Relaxed surfaces of VCu2Te2 (R-3m)

Miller indices refer to the conventional cell with roughly a = 4.1 Å, c = 20.2 Å. A slab's termination, or an adsorbate's site, needn't be the most stable one. Unless it was free, the lattice is the bulk crystal's, which may come from another functional.

A (10-11) slab (16 Cu, 16 Te and 8 V atoms), relaxed in r2SCAN+rVV10:
40
Lattice="7.2869 0 0 2.3092 7.8741 0 0 0 26.9716" pbc="T T F"
Te 2.272 3.654 7.179
Te 3.427 7.591 7.179
V 7.397 2.155 8.256
Cu 4.445 3.013 8.315
V 8.552 6.092 8.256
Cu 5.6 6.95 8.315
Cu 2.605 1.414 8.701
Cu 3.759 5.351 8.701
Te 5.115 0.68 9.087
Te 6.27 4.617 9.087
Te 1.051 1.78 10.847
Te 2.205 5.717 10.847
Cu 3.476 1.063 11.2
Cu 4.631 5 11.2
V 6.104 0.291 11.736
V 7.259 4.228 11.736
Cu 2.603 3.46 12.223
Cu 3.758 7.397 12.223
Te 5.014 2.755 12.624
Te 6.169 6.692 12.624
Te 7.181 0.072 14.347
Te 8.336 4.009 14.347
Cu 3.459 3.304 14.749
Cu 4.614 7.241 14.749
V 6.091 2.536 15.236
V 7.246 6.473 15.236
Cu 1.432 1.764 15.772
Cu 2.586 5.701 15.772
Te 3.857 1.047 16.125
Te 5.012 4.984 16.125
Te 7.08 2.147 17.885
Te 8.235 6.084 17.885
Cu 2.303 1.413 18.271
Cu 3.458 5.35 18.271
V 4.798 0.672 18.716
Cu 1.617 3.751 18.657
V 5.952 4.609 18.716
Cu 2.772 7.688 18.657
Te 3.79 3.11 19.793
Te 4.945 7.047 19.793

A (01-15) slab (16 Cu, 16 Te and 8 V atoms), relaxed in r2SCAN+rVV10:
40
Lattice="8.2057 0 0 -2.0474 9.1038 0 0 0 24.4443" pbc="T T F"
Te -0.03 0.408 7.259
Te 4.073 0.408 7.259
Cu 2.014 1.581 8.148
Cu 6.117 1.581 8.148
V 2.154 6.994 8.448
V 6.257 6.994 8.448
Te 2.006 4.222 8.74
Te 6.109 4.222 8.74
Cu -0.05 2.604 9.019
Cu 4.053 2.604 9.019
Cu 0.145 0.249 9.864
Cu 4.248 0.249 9.864
Te 0.098 7.436 10.178
Te 4.201 7.436 10.178
V -0.068 4.705 10.781
V 4.035 4.705 10.781
Cu 2.12 0.379 11.676
Cu 6.223 0.379 11.676
Te 0.055 2.023 11.692
Te 4.158 2.023 11.692
Te 2.001 4.995 12.752
Te 6.104 4.995 12.752
Cu -0.064 6.639 12.768
Cu 4.039 6.639 12.768
V 2.124 2.314 13.663
V 6.227 2.314 13.663
Te -0.09 8.686 14.266
Te 4.013 8.686 14.266
Cu 1.912 6.769 14.58
Cu 6.014 6.769 14.58
Cu 2.106 4.414 15.425
Cu 6.209 4.414 15.425
Te 0.051 2.796 15.704
Te 4.153 2.796 15.704
V 4.005 0.024 15.996
V 8.108 0.024 15.996
Cu 0.042 5.437 16.297
Cu 4.145 5.437 16.297
Te 2.086 6.611 17.186
Te 6.189 6.611 17.186

A (11-23) slab (16 Cu, 16 Te and 8 V atoms, net moment 1.7 μB), relaxed in r2SCAN+rVV10 with the first 18 atoms held:
40
Lattice="7.2869 0 0 1.1825 7.0574 0 0 0 29.9399" pbc="T T F"
Cu 6.984 3.681 11.652
Cu 6.118 6.234 11.937
Te 4.574 4.085 12.377
V 3.476 6.679 12.727
Te 1.25 2.203 13.262
Cu 6.946 0.06 13.534
Cu 6.128 2.607 13.988
Te 4.537 0.463 14.259
V 3.493 3.045 14.795
Te 2.396 5.639 15.145
Cu 0.852 3.49 15.584
Cu 7.272 6.043 15.87
Te 5.729 3.894 16.309
V 4.631 6.487 16.659
Te 2.405 2.012 17.195
Cu 1.996 6.926 17.466
Cu 7.282 2.415 17.92
Te 5.692 0.272 18.192
Te 7.36 6.154 7.345
Cu 6.151 4.105 8.214
Te 3.482 4.192 8.286
Cu 5.046 6.194 8.506
V 2.247 6.665 8.929
Te 7.491 2.304 9.299
Cu 5.806 0.324 9.645
Cu 5.018 2.843 10.038
Te 3.367 0.726 10.373
V 2.353 3.288 10.817
Te 1.233 5.805 11.279
V 4.634 2.796 18.776
Te 3.557 5.416 19.078
Cu 1.999 3.333 19.462
Cu 1.151 6.001 19.838
Te 6.849 3.849 20.168
V 5.778 6.408 20.578
Cu 0.818 1.854 21.123
Te 3.388 1.842 21.244
Cu 3.094 6.738 21.218
V 5.755 2.548 22.25
Te 8.02 7.023 22.321
